Relaxed structures from a DFT study of La on Mo's site in a stack of amorphous SiO2 between Mo(110) electrodes with 1.8 more O per nm²

They can include metastable forms and reference structures, such as a clean host or a free molecule. Learned potentials proposed many of the starting structures, and made any amorphous part.

A periodic cell (LaMo79O88Si42), relaxed in r2SCAN:
210
Lattice="10.3305 0 0 -0.961 10.8722 0 0.6395 -0.0669 28.3016" pbc="T T T"
Mo 0.268 2.535 0.017
Mo 8.022 3.143 0.035
Mo 5.313 3.835 0.027
Mo 2.794 4.346 0.003
Mo 5.089 6.473 -0.002
Mo 2.434 7.244 0.021
Mo -0.427 10.798 0.031
Mo 8.213 0.49 0.054
Mo 2.978 1.766 0.1
Mo 7.714 5.861 0.135
Mo 7.346 8.578 0.084
Mo 2.095 9.877 0.059
Mo 4.407 0.06 2.142
Mo 9.395 1.444 2.204
Mo 6.764 2.142 2.195
Mo 4.169 2.797 2.216
Mo 1.475 3.501 2.203
Mo 9.175 4.162 2.214
Mo 6.536 4.852 2.192
Mo 3.889 5.537 2.153
Mo 1.229 6.208 2.212
Mo 8.937 6.88 2.186
Mo 6.241 7.591 2.159
Mo 3.644 8.241 2.189
Mo 0.994 8.95 2.163
Mo 8.698 9.604 2.162
Mo 6.031 10.32 2.164
Mo 1.714 0.794 2.259
Mo 8.228 0.451 4.438
Mo 5.582 1.103 4.418
Mo 2.915 1.777 4.431
Mo 7.992 3.15 4.422
Mo 5.327 3.824 4.429
Mo 2.682 4.51 4.437
Mo 0.042 5.209 4.437
Mo 7.732 5.874 4.41
Mo 5.074 6.551 4.402
Mo 2.452 7.245 4.401
Mo -0.2 7.93 4.415
Mo 7.484 8.611 4.402
Mo 4.855 9.272 4.397
Mo 2.208 9.957 4.43
Mo -0.445 10.648 4.438
Mo 0.281 2.49 4.46
Mo 4.394 0.086 6.602
Mo 6.529 4.861 6.585
Mo 3.868 5.562 6.642
Mo 8.894 6.948 6.624
Mo 6.305 7.595 6.59
Mo 1.024 8.963 6.631
Mo 1.712 0.815 6.703
Mo 6.764 2.129 6.671
Mo 4.144 2.816 6.665
Mo 1.488 3.493 6.673
Mo 9.201 4.172 6.673
Mo 1.24 6.256 6.664
Mo 3.655 8.251 6.653
Mo 8.716 9.64 6.708
Mo 6.065 10.291 6.676
Mo 9.432 1.459 6.763
Mo 7.802 3.149 8.72
Mo 0.114 5.277 8.664
Mo 5.194 6.537 8.695
Mo 5.588 1.118 8.843
Mo 3.025 1.713 8.779
Mo 5.313 3.946 8.835
Mo 2.587 4.474 8.834
Mo 7.725 5.958 8.76
Mo -0.221 7.956 8.837
Mo 4.858 9.361 8.752
Mo 2.216 9.983 8.765
Mo 8.278 0.456 8.864
Mo 2.539 7.336 8.941
Mo -0.431 10.446 8.933
Mo 7.379 8.589 8.975
O 2.23 2.889 10.141
O 9.385 6.287 10.264
La 0.045 2.792 10.413
O 6.308 2.851 10.503
O 4.227 6.944 10.506
O 9.585 0.434 10.645
Si 1.198 8.709 10.807
Si 4.43 5.334 10.882
O 7.219 8.455 10.942
O 3.011 5.039 11.649
Si 9.872 6.46 11.825
Si 6.622 3.664 11.88
O 0.691 7.576 11.936
O 1.643 9.862 11.906
O 8.335 3.724 12.012
O 5.66 4.966 11.977
O 0.35 5.04 12.204
Si 9.684 0.262 12.272
Si 7.667 8.358 12.469
O 0.748 1.012 12.61
Si 1.891 4.719 12.719
O 8.568 6.978 12.69
O 8.655 9.633 12.805
O 8.598 1.227 13.009
O 3.991 9.806 13.036
O 1.985 3.145 13.107
Si 2.399 10.029 13.304
Si 8.266 2.764 13.409
O 6.632 2.904 13.365
O 6.393 8.566 13.479
Si 1.74 1.664 13.717
O 3.012 0.681 13.839
O 2.164 5.609 14.008
Si 5.088 9.281 14.122
O 1.943 8.96 14.458
O 9.212 3.309 14.607
O 5.394 10.633 14.981
O 4.344 8.204 15.084
O 1.012 1.877 15.157
O 5.264 2.282 15.517
Si 2.281 5.293 15.579
Si 2.822 8.264 15.65
Si 10.387 3.062 15.76
O 3.662 4.473 15.836
Si 6.165 0.995 15.985
O 0.973 4.394 16.006
O 2.309 6.804 16.171
O 7.666 1.494 16.313
Si 4.843 3.552 16.446
O 6.213 4.379 16.828
O 2.762 9.256 16.924
O 9.738 2.602 17.182
O 5.512 0.565 17.404
O 5.205 6.723 17.387
Si 8.62 1.481 17.617
O 0.315 9.768 17.685
O 9.293 0.032 17.803
O 4.258 2.928 17.822
Si 6.356 5.619 17.868
O 7.908 6.073 18.096
Si 1.864 9.945 18.06
O 3.101 0.652 18.292
Si 4.504 1.429 18.356
Si 9.342 9.96 18.619
Si 4.438 6.569 18.849
O 8.692 8.493 18.8
O 2.871 6.133 18.928
O 7.773 1.725 18.993
O 0.151 6.526 19.081
Si 8.886 6.92 19.123
O 5.538 5.407 19.305
O 2.196 9.246 19.456
O 4.689 7.958 19.591
O 5.22 1.499 19.799
Si 1.546 6.219 19.904
O 9.764 10.658 20.031
Si 6.757 1.065 20.101
O 5.816 10.311 20.131
O 8.345 6.685 20.62
O 1.354 4.823 20.694
Si 5.161 8.964 20.749
O 1.897 7.313 21.049
Si 2.267 8.889 21.019
O 7.159 1.615 21.552
O 6.325 8.245 21.601
O 3.767 9.234 21.57
Si -0.253 10.503 21.625
O 1.122 9.674 21.828
Si 7.392 7.042 21.861
Si 1.236 4.317 22.221
O 8.746 9.778 22.204
O 6.587 5.725 22.27
O 0.951 1.003 22.44
O 10.235 3.39 22.366
O 2.491 3.333 22.618
Si 7.415 1.531 23.13
O 4.864 4.181 23.207
O 8.28 7.462 23.15
Si 10.348 2.036 23.272
O 1.229 5.561 23.263
O 8.964 1.221 23.447
Si 5.766 5.445 23.616
Si 8.416 9.008 23.593
O 7.204 2.983 23.77
Si 3.547 3.514 23.828
O 6.461 0.455 23.863
O 4.845 6.683 24.054
O 7.084 9.387 24.437
O 9.747 9.258 24.489
O 3.988 2.241 24.729
O 0.513 2.526 24.742
O 4.368 9.096 24.695
Si 1.758 5.647 24.818
O 2.945 4.551 24.908
O 6.755 5.179 24.895
Si 5.662 10.072 24.88
O 2.445 7.136 25.02
Si 4.035 7.567 25.131
Si 7.234 3.673 25.213
O 0.458 5.076 25.677
O 8.669 3.521 25.951
Si 10.387 3.45 26.052
Si 9.862 9.319 26.08
O 6.105 2.954 26.162
Si 4.473 2.388 26.308
O 5.682 10.495 26.449
O 4.596 7.418 26.682
O 9.258 7.944 26.733
O 9.088 10.6 26.724
O 1.019 9.435 26.783
O 2.443 5.608 27.19
Mo 5.483 9.152 28.138
Mo 6.198 0.916 28.2
Mo 0.741 5.185 28.253
Mo 0.387 7.738 28.298

A periodic cell (LaMo79O88Si42), relaxed in r2SCAN:
210
Lattice="10.3305 0 0 -0.961 10.8722 0 0.6395 -0.0669 28.3016" pbc="T T T"
Mo 8.041 3.174 0.038
Mo 5.361 3.845 0.037
Mo 2.818 4.371 0.021
Mo 5.145 6.513 0.01
Mo 2.481 7.264 0.019
Mo -0.06 7.861 0.05
Mo 7.421 8.627 0.026
Mo -0.419 10.766 0.02
Mo 8.213 0.548 0.108
Mo 2.992 1.79 0.097
Mo 7.78 5.952 0.087
Mo 2.146 9.935 0.134
Mo 4.431 0.085 2.155
Mo 9.423 1.468 2.206
Mo 6.785 2.177 2.217
Mo 4.192 2.817 2.223
Mo 1.5 3.511 2.204
Mo 9.199 4.187 2.204
Mo 6.568 4.873 2.198
Mo 3.923 5.554 2.157
Mo 1.265 6.215 2.222
Mo 8.958 6.899 2.177
Mo 6.283 7.606 2.16
Mo 3.676 8.257 2.204
Mo 1.03 8.961 2.21
Mo 8.73 9.617 2.165
Mo 6.064 10.332 2.164
Mo 1.726 0.808 2.258
Mo 8.257 0.472 4.447
Mo 5.613 1.129 4.429
Mo 2.948 1.799 4.438
Mo 8.027 3.174 4.426
Mo 5.356 3.855 4.433
Mo 2.716 4.529 4.442
Mo 0.07 5.231 4.436
Mo 7.765 5.898 4.411
Mo 5.107 6.577 4.406
Mo 2.488 7.26 4.416
Mo -0.171 7.952 4.425
Mo 7.512 8.633 4.41
Mo 4.883 9.296 4.411
Mo 2.239 9.978 4.445
Mo 0.31 2.51 4.467
Mo -0.416 10.676 4.454
Mo 4.419 0.105 6.611
Mo 6.554 4.882 6.589
Mo 8.921 6.965 6.628
Mo 6.332 7.614 6.599
Mo 1.051 8.98 6.642
Mo 1.736 0.834 6.714
Mo 6.79 2.152 6.676
Mo 4.171 2.834 6.676
Mo 1.515 3.515 6.679
Mo 9.229 4.195 6.677
Mo 3.9 5.581 6.655
Mo 1.269 6.275 6.669
Mo 3.686 8.271 6.661
Mo 8.74 9.659 6.716
Mo 6.094 10.314 6.688
Mo 9.458 1.483 6.772
Mo 7.832 3.176 8.724
Mo 0.139 5.298 8.671
Mo 5.216 6.556 8.707
Mo 3.06 1.737 8.788
Mo 5.344 3.967 8.846
Mo 2.612 4.496 8.839
Mo 7.751 5.977 8.768
Mo -0.196 7.979 8.842
Mo 4.885 9.386 8.759
Mo 2.25 10.003 8.775
Mo 8.305 0.48 8.869
Mo 5.617 1.149 8.862
Mo -0.404 10.471 8.936
Mo 2.565 7.354 8.953
Mo 7.406 8.607 8.982
O 2.257 2.913 10.147
O 9.407 6.307 10.267
La 0.071 2.808 10.422
O 6.321 2.85 10.512
O 4.253 6.956 10.521
O 9.607 0.45 10.654
Si 1.221 8.715 10.814
Si 4.452 5.347 10.894
O 7.236 8.472 10.948
O 3.036 5.053 11.667
Si 9.89 6.474 11.83
Si 6.638 3.663 11.888
O 0.71 7.587 11.947
O 1.655 9.878 11.907
O 8.352 3.72 12.021
O 5.684 4.97 11.986
O 0.365 5.048 12.202
Si 9.7 0.271 12.28
Si 7.684 8.369 12.474
O 0.76 1.029 12.624
Si 1.906 4.732 12.726
O 8.584 6.987 12.693
O 8.677 9.64 12.81
O 8.607 1.222 13.024
O 4.004 9.815 13.038
O 2.003 3.16 13.121
Si 2.412 10.041 13.307
Si 8.28 2.761 13.417
O 6.645 2.904 13.373
O 6.409 8.579 13.485
Si 1.756 1.678 13.728
O 3.027 0.692 13.844
O 2.158 5.627 14.015
Si 5.1 9.29 14.125
O 1.953 8.972 14.459
O 9.224 3.308 14.616
O 5.403 10.641 14.987
O 4.352 8.216 15.087
O 1.031 1.887 15.171
O 5.266 2.284 15.515
Si 2.284 5.304 15.583
Si 2.828 8.275 15.651
Si 10.398 3.067 15.771
O 3.665 4.48 15.829
Si 6.169 1.002 15.99
O 0.978 4.404 16.017
O 2.317 6.815 16.177
O 7.669 1.501 16.324
Si 4.844 3.557 16.439
O 6.217 4.377 16.821
O 2.761 9.264 16.928
O 9.746 2.604 17.191
O 5.511 0.575 17.408
O 5.207 6.72 17.358
Si 8.622 1.49 17.629
O 0.31 9.782 17.686
O 9.287 0.038 17.83
O 4.254 2.939 17.816
Si 6.364 5.626 17.848
O 7.919 6.077 18.061
Si 1.86 9.956 18.061
O 3.099 0.662 18.292
Si 4.5 1.442 18.355
Si 9.343 9.96 18.63
Si 4.44 6.578 18.821
O 8.701 8.486 18.804
O 2.879 6.123 18.912
O 7.772 1.746 19.001
O 0.161 6.513 19.067
Si 8.896 6.909 19.102
O 5.553 5.433 19.291
O 4.669 7.984 19.54
O 2.18 9.259 19.461
O 5.215 1.521 19.799
Si 1.556 6.205 19.89
Si 6.75 1.081 20.1
O 5.805 10.328 20.111
O 9.767 10.64 20.051
O 8.342 6.645 20.591
O 1.371 4.81 20.686
Si 5.154 8.971 20.709
O 1.907 7.301 21.034
Si 2.268 8.879 21.016
O 6.331 8.241 21.531
O 7.144 1.613 21.561
O 3.772 9.224 21.555
Si -0.247 10.48 21.643
Si 7.365 7.016 21.807
O 1.126 9.648 21.847
Si 1.25 4.3 22.212
O 6.529 5.72 22.216
O 8.757 9.755 22.229
O 10.249 3.369 22.345
O 0.96 0.979 22.46
O 2.505 3.321 22.618
Si 7.414 1.537 23.137
O 8.232 7.423 23.112
O 4.875 4.172 23.225
Si 10.348 2.025 23.266
O 1.231 5.543 23.257
O 8.963 1.208 23.436
Si 5.76 5.457 23.597
Si 8.361 8.958 23.58
O 7.236 2.998 23.765
Si 3.556 3.501 23.834
O 6.451 0.478 23.884
O 4.841 6.694 24.048
O 7.023 9.356 24.396
O 9.655 9.13 24.543
O 3.999 2.232 24.737
O 0.503 2.528 24.734
O 4.332 9.11 24.698
O 6.789 5.218 24.848
Si 1.766 5.638 24.809
O 2.95 4.543 24.907
Si 5.633 10.075 24.879
O 2.443 7.128 25.014
Si 4.029 7.572 25.131
Si 7.253 3.713 25.197
O 0.48 5.076 25.688
O 8.678 3.56 25.954
O 6.107 3.027 26.143
Si 10.396 3.451 26.052
Si 9.786 9.069 26.123
Si 4.505 2.398 26.31
O 5.694 10.485 26.45
O 4.603 7.428 26.679
O 0.931 9.362 26.747
O 9.306 7.645 26.796
O 8.836 10.159 26.914
O 2.488 5.617 27.194
Mo 5.525 9.175 28.149
Mo 6.205 0.941 28.203
Mo 0.929 2.449 28.293
Mo 0.793 5.152 28.257

A periodic cell (LaMo79O88Si42), relaxed in r2SCAN:
210
Lattice="10.3305 0 0 -0.961 10.8722 0 0.6395 -0.0669 28.3016" pbc="T T T"
Mo 8.048 3.188 0.032
Mo 5.361 3.866 0.04
Mo 2.822 4.394 0.019
Mo 5.149 6.536 0.004
Mo 2.486 7.287 0.023
Mo -0.073 7.865 0.046
Mo 7.426 8.651 0.019
Mo -0.411 10.784 0.026
Mo 8.222 0.569 0.108
Mo 2.997 1.808 0.101
Mo 7.768 5.958 0.108
Mo 2.149 9.948 0.126
Mo 4.439 0.105 2.151
Mo 9.429 1.488 2.205
Mo 6.792 2.199 2.218
Mo 4.204 2.842 2.219
Mo 1.504 3.535 2.202
Mo 9.206 4.209 2.206
Mo 6.578 4.901 2.192
Mo 3.927 5.578 2.16
Mo 1.269 6.241 2.22
Mo 8.969 6.926 2.183
Mo 6.285 7.632 2.171
Mo 3.684 8.282 2.202
Mo 1.04 8.982 2.207
Mo 8.737 9.64 2.167
Mo 6.071 10.351 2.161
Mo 1.736 0.83 2.256
Mo 8.261 0.494 4.442
Mo 5.626 1.147 4.417
Mo 2.957 1.826 4.411
Mo 8.034 3.197 4.424
Mo 5.359 3.882 4.438
Mo 2.717 4.564 4.432
Mo 0.077 5.252 4.439
Mo 7.771 5.92 4.42
Mo 5.111 6.612 4.408
Mo 2.489 7.284 4.433
Mo -0.164 7.967 4.425
Mo 7.515 8.654 4.412
Mo 4.878 9.325 4.428
Mo -0.408 10.686 4.439
Mo 0.316 2.537 4.465
Mo 2.244 10 4.451
Mo 4.406 0.156 6.641
Mo 4.207 2.89 6.6
Mo 6.573 4.923 6.589
Mo 8.934 6.986 6.633
Mo 6.337 7.637 6.608
Mo 1.755 0.857 6.664
Mo 6.809 2.183 6.672
Mo 1.52 3.517 6.663
Mo 9.247 4.21 6.694
Mo 3.908 5.607 6.681
Mo 1.266 6.299 6.69
Mo 3.685 8.316 6.681
Mo 1.05 9.014 6.681
Mo 8.74 9.675 6.695
Mo 6.096 10.338 6.69
Mo 9.475 1.499 6.757
Mo 7.859 3.193 8.734
Mo 0.169 5.277 8.69
Mo 5.23 6.572 8.738
Mo 5.614 1.202 8.833
Mo 3.038 1.878 8.763
Mo 5.334 3.945 8.846
Mo 2.683 4.475 8.781
Mo 7.752 5.978 8.764
Mo 4.886 9.414 8.753
Mo 2.227 10.02 8.83
Mo 8.29 0.511 8.856
Mo -0.203 8.005 8.866
Mo 2.579 7.458 9.007
Mo 7.435 8.636 8.985
Mo -0.482 10.505 8.979
O 1.86 0.891 9.965
O 9.409 6.291 10.265
La 0.199 2.656 10.371
O 6.267 2.8 10.51
O 4.192 6.886 10.556
O 9.487 0.413 10.7
Si 4.404 5.266 10.849
O 7.18 8.432 10.939
Si 1.235 8.538 10.869
O 2.874 4.879 11.418
Si 9.834 6.404 11.846
Si 6.571 3.603 11.891
O 1.644 9.78 11.878
O 8.291 3.652 11.997
O 5.549 4.868 12.015
O 0.676 7.488 12.045
O 0.296 4.972 12.221
Si 9.603 0.204 12.312
Si 7.625 8.303 12.464
Si 1.859 4.644 12.633
O 0.679 0.914 12.661
O 8.509 6.911 12.678
O 8.611 9.566 12.825
O 1.932 3.046 12.941
O 3.987 9.781 13.02
O 8.528 1.154 13.078
Si 2.394 10.001 13.272
Si 8.232 2.714 13.403
O 6.597 2.865 13.384
O 6.356 8.506 13.477
Si 1.714 1.61 13.68
O 3.01 0.659 13.779
O 2.302 5.482 13.906
Si 5.07 9.25 14.115
O 1.925 8.96 14.445
O 9.199 3.271 14.582
O 5.383 10.598 14.979
O 1.045 1.886 15.133
O 4.318 8.178 15.072
O 5.265 2.245 15.53
Si 2.303 5.245 15.504
Si 2.795 8.239 15.623
Si 10.381 3.047 15.722
O 3.666 4.435 15.848
O 0.962 4.391 15.913
Si 6.168 0.957 15.988
O 2.276 6.761 16.071
O 7.67 1.457 16.31
Si 4.853 3.522 16.454
O 6.219 4.355 16.83
O 2.732 9.189 16.926
O 9.743 2.591 17.152
O 5.214 6.709 17.347
O 5.519 0.525 17.408
Si 8.622 1.478 17.614
O 0.3 9.747 17.688
O 9.297 0.034 17.836
O 4.274 2.902 17.834
Si 6.363 5.613 17.85
O 7.918 6.067 18.072
Si 1.852 9.919 18.052
O 3.098 0.627 18.254
Si 4.505 1.395 18.35
Si 9.341 9.947 18.638
Si 4.445 6.587 18.811
O 8.686 8.481 18.822
O 2.878 6.148 18.894
O 7.764 1.743 18.982
O 0.163 6.519 19.068
Si 8.894 6.902 19.112
O 5.545 5.434 19.291
O 4.69 7.995 19.522
O 2.185 9.251 19.461
O 5.211 1.464 19.799
Si 1.563 6.213 19.885
O 9.781 10.635 20.049
Si 6.759 1.071 20.097
O 5.848 10.318 20.13
O 8.356 6.632 20.604
O 1.386 4.814 20.675
Si 5.174 8.963 20.709
O 1.917 7.299 21.036
Si 2.28 8.877 21.018
O 7.148 1.635 21.547
O 6.336 8.218 21.537
O 3.788 9.22 21.547
Si -0.234 10.48 21.643
Si 7.383 7.007 21.823
O 1.141 9.651 21.848
Si 1.259 4.304 22.202
O 6.559 5.707 22.24
O 8.767 9.755 22.222
O 10.259 3.372 22.331
O 0.97 0.982 22.455
O 2.512 3.325 22.613
Si 7.419 1.544 23.124
O 8.249 7.431 23.125
O 4.88 4.173 23.226
O 1.236 5.547 23.246
Si 10.355 2.03 23.256
O 8.969 1.212 23.417
Si 5.769 5.452 23.611
Si 8.374 8.971 23.582
O 7.242 2.998 23.77
Si 3.558 3.506 23.833
O 6.457 0.478 23.862
O 4.853 6.694 24.05
O 7.034 9.366 24.395
O 9.669 9.168 24.539
O 4 2.238 24.738
O 0.503 2.534 24.725
O 4.34 9.112 24.685
Si 1.768 5.645 24.8
O 2.951 4.549 24.903
O 6.782 5.205 24.873
Si 5.638 10.082 24.869
O 2.448 7.135 25.002
Si 4.035 7.578 25.126
Si 7.257 3.701 25.208
O 0.482 5.082 25.678
Si 10.406 3.457 26.048
O 8.686 3.555 25.961
Si 9.808 9.107 26.12
O 6.118 2.997 26.153
Si 4.5 2.405 26.312
O 5.688 10.5 26.437
O 4.603 7.44 26.675
O 9.327 7.683 26.783
O 0.953 9.396 26.75
O 8.855 10.195 26.912
O 2.488 5.638 27.194
Mo 5.54 9.196 28.146
Mo 6.222 0.963 28.195
Mo 0.937 2.472 28.294
Mo 0.793 5.174 28.259

A periodic cell (LaMo79O88Si42), relaxed in r2SCAN:
210
Lattice="10.3305 0 0 -0.961 10.8722 0 0.6395 -0.0669 28.3016" pbc="T T T"
Mo 8.026 3.125 0.038
Mo 5.344 3.797 0.043
Mo 2.802 4.316 0.028
Mo 5.127 6.47 0.023
Mo 2.471 7.218 0.027
Mo 7.41 8.575 0.05
Mo -0.444 10.738 0.029
Mo 8.185 0.503 0.115
Mo 2.974 1.747 0.085
Mo 7.763 5.908 0.1
Mo -0.084 7.816 0.069
Mo 2.124 9.88 0.141
Mo 4.41 0.03 2.157
Mo 9.393 1.418 2.216
Mo 6.758 2.128 2.227
Mo 4.164 2.758 2.224
Mo 1.473 3.458 2.207
Mo 9.172 4.133 2.217
Mo 6.545 4.819 2.209
Mo 3.9 5.502 2.168
Mo 1.237 6.164 2.233
Mo 8.932 6.839 2.2
Mo 6.253 7.556 2.159
Mo 3.647 8.2 2.218
Mo 1.004 8.909 2.217
Mo 8.701 9.555 2.178
Mo 6.036 10.282 2.174
Mo 1.694 0.759 2.26
Mo 8.227 0.411 4.446
Mo 5.585 1.076 4.438
Mo 2.92 1.741 4.434
Mo 7.993 3.114 4.443
Mo 5.329 3.805 4.44
Mo 2.679 4.47 4.439
Mo 7.729 5.84 4.424
Mo 5.081 6.513 4.417
Mo 2.451 7.199 4.422
Mo -0.207 7.883 4.436
Mo 7.479 8.569 4.423
Mo 4.866 9.226 4.421
Mo 2.203 9.916 4.442
Mo 0.265 2.455 4.489
Mo 0.035 5.16 4.455
Mo -0.452 10.621 4.466
Mo 4.396 0.031 6.579
Mo 4.14 2.78 6.643
Mo 6.541 4.799 6.63
Mo 1 8.92 6.637
Mo 1.694 0.769 6.721
Mo 6.772 2.068 6.686
Mo 1.47 3.443 6.669
Mo 9.18 4.151 6.734
Mo 3.846 5.527 6.652
Mo 1.22 6.199 6.678
Mo 8.899 6.893 6.656
Mo 6.314 7.518 6.654
Mo 3.631 8.197 6.663
Mo 8.686 9.59 6.697
Mo 6.038 10.231 6.67
Mo 9.387 1.415 6.796
Mo 3.14 1.644 8.742
Mo 0.111 5.219 8.72
Mo 5.13 6.484 8.712
Mo 5.292 3.93 8.764
Mo 2.594 4.471 8.826
Mo -0.301 7.852 8.821
Mo 4.819 9.346 8.772
Mo 2.221 9.94 8.76
Mo 8.244 0.3 8.884
Mo 5.628 1.084 8.88
Mo 7.772 3.199 8.899
Mo 2.496 7.317 8.917
Mo -0.491 10.335 8.944
Mo 7.342 8.525 8.968
Mo 7.667 5.699 9.151
La 0.279 2.445 10.113
O 2.496 2.835 10.106
O 9.419 6.282 10.344
O 6.211 2.809 10.388
O 4.066 7.015 10.48
O 9.447 0.353 10.669
Si 4.07 5.393 10.828
Si 1.076 8.901 10.778
O 7.12 8.382 10.91
Si 6.6 4.204 11.34
O 2.534 5.151 11.38
O 9.474 3.225 11.801
O 5.165 4.854 11.901
Si 9.787 6.606 11.936
O 0.499 7.827 11.894
O 1.655 9.993 11.856
Si 9.498 0.329 12.326
Si 7.533 8.395 12.46
O 0.231 5.379 12.64
O 0.638 0.936 12.655
Si 1.736 4.779 12.731
O 8.434 7.048 12.726
O 7.193 3.689 12.798
O 8.461 9.682 12.821
O 1.832 3.183 13.002
O 3.947 9.917 13.019
O 8.406 1.276 13.074
Si 8.597 2.929 13.098
Si 2.362 10.148 13.282
O 6.241 8.546 13.418
Si 1.643 1.709 13.667
O 2.977 0.802 13.779
O 2.491 5.546 13.906
Si 5.033 9.366 14.094
O 1.896 9.077 14.437
O 9.269 3.379 14.537
O 5.463 10.71 14.891
O 1.012 1.912 15.147
O 4.293 8.319 15.077
O 5.493 2.424 15.395
Si 2.402 5.322 15.496
Si 2.768 8.336 15.611
Si 0.076 3.142 15.694
Si 6.285 1.07 15.9
O 1.072 4.439 15.883
O 3.795 4.574 15.857
O 2.289 6.845 16.052
O 7.778 1.477 16.322
Si 5.001 3.64 16.376
O 6.345 4.477 16.808
O 2.722 9.249 16.94
O 9.775 2.729 17.156
O 5.532 0.608 17.26
O 5.283 6.819 17.312
Si 8.692 1.589 17.636
O 4.397 2.974 17.723
Si 6.445 5.737 17.819
O 0.324 9.794 17.75
O 9.377 0.163 17.933
O 7.992 6.204 18.046
Si 1.879 10.019 18.058
O 3.119 0.737 18.155
Si 4.55 1.463 18.234
Si 9.389 10.039 18.715
Si 4.503 6.683 18.766
O 2.941 6.222 18.862
O 8.718 8.582 18.933
O 7.79 1.853 18.989
O 0.226 6.623 19.07
Si 8.955 6.991 19.126
O 5.62 5.552 19.26
O 4.714 8.098 19.481
O 2.266 9.44 19.496
O 5.225 1.483 19.701
Si 1.633 6.295 19.862
Si 6.769 1.147 20.064
O 5.921 10.396 20.116
O -0.46 10.714 20.118
O 8.408 6.62 20.599
O 1.448 4.897 20.66
Si 5.24 9.036 20.673
O 2.009 7.387 20.999
Si 2.368 8.968 21.022
O 7.044 1.706 21.549
O 6.403 8.258 21.471
O 3.88 9.288 21.556
Si -0.149 10.509 21.7
Si 7.402 7.017 21.783
O 1.233 9.693 21.905
Si 1.3 4.345 22.168
O 6.533 5.744 22.203
O 10.311 3.394 22.277
O 8.857 9.751 22.253
O 1.035 1.001 22.535
O 2.552 3.367 22.589
Si 7.408 1.574 23.102
O 8.244 7.421 23.108
Si 10.359 2.064 23.221
O 1.25 5.57 23.238
O 8.971 1.237 23.289
O 4.919 4.174 23.26
Si 5.785 5.481 23.595
Si 8.4 8.951 23.577
O 7.281 3.013 23.793
Si 3.576 3.517 23.83
O 6.486 0.502 23.892
O 4.847 6.702 24.049
O 7.057 9.375 24.378
O 9.677 9.086 24.569
O 3.987 2.234 24.732
O 0.435 2.57 24.712
O 4.36 9.117 24.704
O 6.822 5.256 24.843
Si 1.77 5.648 24.793
O 2.95 4.55 24.901
Si 5.666 10.085 24.872
O 2.454 7.133 25.03
Si 4.04 7.581 25.133
Si 7.251 3.745 25.21
O 0.479 5.094 25.674
Si 10.38 3.477 26.046
O 8.659 3.597 26.008
O 6.076 3.08 26.133
Si 9.778 9.025 26.146
Si 4.506 2.379 26.302
O 5.724 10.465 26.455
O 4.604 7.423 26.688
O 9.292 7.602 26.816
O 0.92 9.318 26.785
O 8.824 10.117 26.931
O 2.484 5.576 27.208
Mo 5.482 9.129 28.138
Mo 6.173 0.888 28.213
Mo 0.901 2.418 28.291
Mo 0.788 5.12 28.271
